Relaxed surfaces of In2SbAs (P-4m2)

Miller indices refer to the conventional cell with roughly a = 4.5 Å, c = 6.4 Å. A slab's termination, or an adsorbate's site, needn't be the most stable one. Unless it was free, the lattice is the bulk crystal's, which may come from another functional.

A (112) slab with N added as an adsorbate (4 As, 8 In, 1 N and 4 Sb atoms), relaxed in RPBE with the first 8 atoms held:
17
Lattice="6.4855 0 0 0 9.1785 0 0 0 21.3726" pbc="T T F"
Sb 0.041 4.676 5.598
As 0.001 9.085 5.836
In 5.29 2.226 6.485
In 5.064 6.938 6.63
In 1.441 4.69 8.141
In 1.458 9.09 8.134
Sb 3.092 2.305 8.306
As 3.071 6.884 8.437
As 6.334 4.624 10.405
Sb 6.371 9.148 10.645
In 4.754 2.395 10.69
In 4.663 6.803 10.729
N 3.258 2.968 12.132
In 1.788 4.662 12.244
In 1.829 8.977 12.802
Sb 3.42 6.677 13.364
As 2.478 2.329 13.652

A (112) slab with N added as an adsorbate (4 As, 8 In, 1 N and 4 Sb atoms), relaxed in RPBE with the first 8 atoms held:
17
Lattice="6.4855 0 0 0 9.1785 0 0 0 21.3726" pbc="T T F"
Sb 0.041 4.676 5.598
As 0.001 9.085 5.836
In 5.29 2.226 6.485
In 5.064 6.938 6.63
In 1.441 4.69 8.141
In 1.458 9.09 8.134
Sb 3.092 2.305 8.306
As 3.071 6.884 8.437
As 6.326 4.615 10.407
Sb 6.426 0.002 10.694
In 4.75 2.366 10.733
In 4.677 6.834 10.704
In 1.953 4.495 12.023
N 3.187 6.275 12.145
In 1.931 0.367 12.841
As 3.397 2.578 13.098
Sb 2.617 6.973 13.97

A (112) slab (4 As, 8 In and 4 Sb atoms), relaxed in RPBE with the first 8 atoms held:
16
Lattice="6.4855 0 0 0 9.1785 0 0 0 21.3726" pbc="T T F"
Sb 0.041 4.676 5.598
As 0.001 9.085 5.836
In 5.29 2.226 6.485
In 5.064 6.938 6.63
In 1.441 4.69 8.141
In 1.458 9.09 8.134
Sb 3.092 2.305 8.306
As 3.071 6.884 8.437
As 6.314 4.622 10.437
Sb 6.33 0.021 10.563
In 4.7 2.417 10.74
In 4.68 6.814 10.737
In 1.821 4.569 12.243
In 2.039 0.112 12.385
As 3.245 2.425 13.039
Sb 3.271 6.838 13.276

A (311) slab (8 As, 16 In and 8 Sb atoms), relaxed in r2SCAN+rVV10 with the first 12 atoms held:
32
Lattice="7.7238 0 0 -0.0105 11.7937 0 0 0 24.9754" pbc="T T F"
In 1.196 6.795 10.562
As 6.433 5.896 10.929
In 0.079 10.893 11.296
Sb 5.142 10.108 11.617
In 6.349 3.425 11.937
As 3.862 2.526 12.304
In 5.232 7.523 12.671
Sb 2.571 6.738 12.992
In 3.778 0.055 13.312
As 1.28 10.949 13.68
In 2.661 4.153 14.047
Sb 0 3.368 14.367
Sb 4.903 8.377 7.074
In 7.084 9.854 7.919
As 3.613 0.834 8.019
In 6.17 0.705 8.32
Sb 2.329 5.064 8.597
In 4.752 6.345 8.942
In 3.73 10.161 9.049
As 1.281 9.253 9.617
In 2.828 2.585 9.838
Sb 0.116 1.763 10.272
In 1.279 8.549 14.841
As 6.378 7.528 15.129
In 0.334 0.778 15.467
In 5.876 4.972 15.71
Sb 5.378 11.779 15.679
In 4.622 9.168 16.25
As 3.532 4.273 16.596
In 3.541 1.656 16.844
Sb 2.115 9.327 17.5
As 1.567 0.164 17.733

A (210) slab (14 As, 28 In and 14 Sb atoms), relaxed in r2SCAN+rVV10:
56
Lattice="9.9646 0 0 0 12.6172 0 0 0 28.2904" pbc="T T F"
As 7.548 8.895 7.347
Sb 9.405 6.996 7.741
Sb 9.734 0.097 7.751
In 2.285 11.606 8.065
In 4.061 1.076 8.689
In 5.398 8.262 8.666
As 2.78 3.311 8.952
In 8.272 10.769 9.131
As 3.049 9.359 9.239
In 8.291 5.224 9.604
In 0.844 1.695 9.888
In 0.869 7.906 10.066
Sb 6.161 12.494 10.079
Sb 5.784 6.118 10.361
As 8.965 3.192 11.146
In 3.755 4.28 11.161
In 4.088 10.91 11.225
As 9.029 9.444 11.295
Sb 1.976 0.022 11.999
In 6.944 1.676 12.078
Sb 1.975 6.252 12.077
In 6.981 7.973 12.184
As 4.944 3.057 13.167
In 9.95 4.636 13.182
As 4.979 9.404 13.208
In 0.101 10.945 13.2
Sb 8.001 0 14.083
In 2.977 1.548 14.141
In 3.001 7.856 14.149
Sb 7.943 6.308 14.207
As 1 3.095 15.082
In 5.877 4.636 15.091
As 1.034 9.365 15.124
In 5.993 10.944 15.108
In 8.962 1.665 16.107
In 8.999 7.984 16.213
Sb 4.004 12.561 16.214
Sb 4.003 6.33 16.291
As 6.914 3.136 16.996
In 1.891 4.601 17.066
As 6.979 9.5 17.144
In 2.224 10.588 17.13
Sb 0.195 12.427 17.929
In 5.11 1.598 18.225
Sb 9.783 6.186 18.211
In 5.135 8.004 18.403
In 7.653 11.533 18.686
As 2.93 3.05 19.051
In 7.672 4.46 19.159
As 3.198 9.619 19.338
In 0.581 1.954 19.624
In 1.918 7.384 19.602
In 3.694 5.297 20.225
Sb 6.538 0.687 20.55
Sb 6.209 6.405 20.54
As 8.396 2.586 20.944

A (211) slab (7 As, 14 In and 7 Sb atoms), relaxed in r2SCAN+rVV10 with the first 12 atoms held:
28
Lattice="7.7238 0 0 -2.5816 8.5353 0 0 0 26.2492" pbc="T T F"
In 3.778 1.214 10.971
In 2.661 5.377 11.035
As 1.291 0.386 11.478
Sb 0 4.653 11.478
In 0.09 2.273 12.935
In -1.375 6.645 12.871
Sb 5.153 1.549 13.378
As 3.862 5.817 13.378
In 3.778 3.541 14.771
In 2.661 7.704 14.836
As 1.291 2.712 15.279
Sb 0 6.98 15.279
Sb -0.256 2.361 7.266
As -1.613 6.629 7.558
In 0.504 8.086 7.723
In 2.439 2.351 7.853
In -1.239 4.399 8.926
In 0.047 0.126 9.045
Sb 2.598 7.735 9.564
As 3.958 3.534 9.661
In 1.48 0.489 16.797
In 0.147 4.652 16.789
As 4.05 8.229 17.085
Sb 5.119 3.863 17.316
In 4.767 1.195 18.144
In 3.382 5.929 18.125
As 1.017 5.732 19.142
Sb 0.146 8.275 19.341

A (210) slab (14 As, 28 In and 14 Sb atoms), relaxed in r2SCAN+rVV10:
56
Lattice="9.9646 0 0 0 12.6172 0 0 0 28.2904" pbc="T T F"
Sb 0.87 11.876 7.203
In 5.239 2.316 7.95
As 2.866 3.338 8.045
As 2.544 9.934 8.001
In 7.277 4.19 8.689
Sb 5.845 6.567 8.691
In 8.569 11.35 8.715
In 1.272 1.491 9.045
Sb 5.988 12.421 9.006
In 1.114 8.479 9.578
In 4.062 4.718 10.012
As 9.064 2.908 10.127
In 3.878 10.869 10.16
As 8.828 9.425 10.463
In 6.732 7.778 11.04
In 6.955 1.515 11.13
Sb 1.969 6.283 11.073
Sb 2.071 0.05 11.304
In 9.916 4.555 12.039
As 5.045 3.175 12.075
As 4.908 9.398 12.13
In 0.065 10.985 12.301
Sb 7.957 6.29 13.069
In 2.923 7.96 13.149
In 3.099 1.757 13.227
Sb 7.919 12.551 13.229
As 0.992 3.152 14.058
In 6.066 4.526 14.132
As 1.001 9.461 14.232
In 5.892 10.834 14.159
In 9.035 1.651 15.142
Sb 4.038 6.243 15.061
In 8.859 8.065 15.063
Sb 4.001 12.598 15.221
In 1.928 4.676 15.99
As 7.05 3.089 16.161
As 6.913 9.484 16.215
In 2.042 10.863 16.251
Sb 9.886 6.358 16.986
In 5.002 7.823 17.16
Sb 0.024 12.592 17.218
In 5.226 1.469 17.251
As 3.129 3.116 17.828
In 8.079 4.561 18.13
As 2.893 9.217 18.163
In 7.896 11.027 18.278
In 0.879 2.17 18.712
In 0.721 7.8 19.245
Sb 5.97 6.112 19.285
Sb 6.112 0.258 19.599
In 3.389 5.041 19.575
In 4.68 10.498 19.601
As 9.091 9.647 20.246
As 9.414 3.626 20.29
In 6.719 8.624 20.341
Sb 1.123 5.567 21.088

A (310) slab (8 As, 16 In and 8 Sb atoms), relaxed in r2SCAN+rVV10 with the first 14 atoms held:
32
Lattice="6.3086 0 0 0 14.092 0 0 0 27.0228" pbc="T T F"
In 4.625 6.341 11.398
In 1.684 13.387 11.398
As 3.154 4.228 12.102
Sb 0 11.274 12.102
In 4.625 2.114 12.807
In 1.684 9.16 12.807
As 3.154 0 13.511
Sb 0 7.046 13.511
In 1.684 4.932 14.216
In 4.625 11.978 14.216
Sb 0 2.818 14.921
As 3.154 9.864 14.921
In 1.684 0.705 15.625
In 4.625 7.751 15.625
Sb 6.011 9.712 7.573
In 1.528 11.484 8.449
Sb 5.996 5.483 9.024
In 1.103 7.84 9.2
As 3.381 12.898 9.35
In 4.601 10.584 9.962
Sb 6.086 1.213 10.477
In 1.131 3.627 10.548
As 3.147 8.469 10.719
As 2.919 5.815 16.415
Sb 0.008 12.654 16.371
In 4.163 3.528 16.578
In 1.584 10.377 17.004
As 2.839 1.63 17.846
Sb 0.207 8.013 17.853
In 4.113 13.478 17.871
In 4.753 9.922 18.599
As 2.87 11.51 19.126

A (001) slab (4 As, 8 In and 4 Sb atoms), relaxed in r2SCAN+rVV10 with the first 6 atoms held:
16
Lattice="6.3022 0 0 0 6.3022 0 0 0 26.9572" pbc="T T F"
Sb 0 0 11.795
Sb 3.151 3.151 11.795
In 1.576 1.576 13.479
In 4.727 4.727 13.479
As 3.151 0 14.949
As 0 3.151 14.949
In 4.727 4.727 8.376
As 2.966 0.185 8.505
As 0.185 2.966 8.505
In 4.727 1.576 10.085
In 1.576 4.727 10.085
In 4.727 1.576 16.443
In 1.576 4.727 16.443
Sb 3.473 3.473 18.218
Sb 5.981 5.981 18.218
In 1.576 1.576 18.343
